Computed properties of RbNaTe (P4/nmm)

This crystal was modelled from RbLiTe (P4/nmm; itself a constructed crystal) by replacing Li by Na.

VASP relaxed the cell in r2SCAN, with PBE PAW potentials (Na_pv, Rb_sv, Te), a 520 eV cutoff, Gaussian smearing of 0.02 eV. That geometry also served for the hybrid HSE06 (VASP).

Computing times, on virtual CPUs of a shared AMD EPYC server
Method | k-points | One run
r2SCAN (VASP) | 5×5×3 | not given
r2SCAN+D3(BJ) (GPAW) | 5×5×3 | 1.9 min on 2 CPUs
HSE06 (VASP) | 3×3×2 | not given
One run is the wall time to compute the 6-atom cell from scratch, at fixed geometry with those k-points, plus any analysis of its bands, orbitals and charges, which differs between methods.

Spin-orbit coupling is left out of the properties listed below, though the crystal holds Te. For the thermal conductivity, force constants were fitted to randomly displaced supercells, with k-meshes of their own, for the phonons' Boltzmann equation with three-phonon, four-phonon and isotope scattering. The crystal is perfect, ordered and at its 0 K volume, and conduction and scattering by electrons are left out. With r2SCAN or PBEsol, half of about 90 measured crystals came within a fifth and nine in ten within a factor of 2, not counting the softest and most anharmonic, for which no value is given. Heat that tunnels between modes is added, by Wigner's formula. Where no program gave Born charges under r2SCAN, PBEsol's were used, which in eleven tests changed a value by up to 4%. A random alloy can conduct several times less than an ordered one, and tens of times less if its masses differ widely. A learned potential lacks long-range dipole forces, and is typically 10 to 25% from DFT.

The crystal is tetragonal (P4/nmm). Its primitive cell in fractional coordinates:
a, b, c = 5.186, 5.186, 8.378 Å; α, β, γ = 90°, 90°, 90°
Na 0 0 0
Na 0.5 0.5 0
Rb 0.5 0 0.3446
Rb 0 0.5 0.6554
Te 0.5 0 0.7879
Te 0 0.5 0.2121

Method | Band gap (eV) | Formation energy (eV/atom) | Volume per atom (Å³) | Mean lattice thermal conductivity at 300 K (W/(m K))
r2SCAN | 2.54 | −1.219 | 37.55 | 1.47
HSE06 | 2.75 | n/a | n/a | n/a

In r2SCAN the gap is nearly direct; the valence edge is mainly Te p; the conduction edge is mainly Te s, Rb s and Na s. Local-orbital LDA in the program SIESTA disagrees on the band gap, giving 1.67 eV. The machine-learned potential PET-OMat-S disagrees on the mean lattice thermal conductivity at 300 K, giving 1.07 W/(m K).

At 0 K, PBEsol in the program VASP finds no imaginary vibration at the zone centre.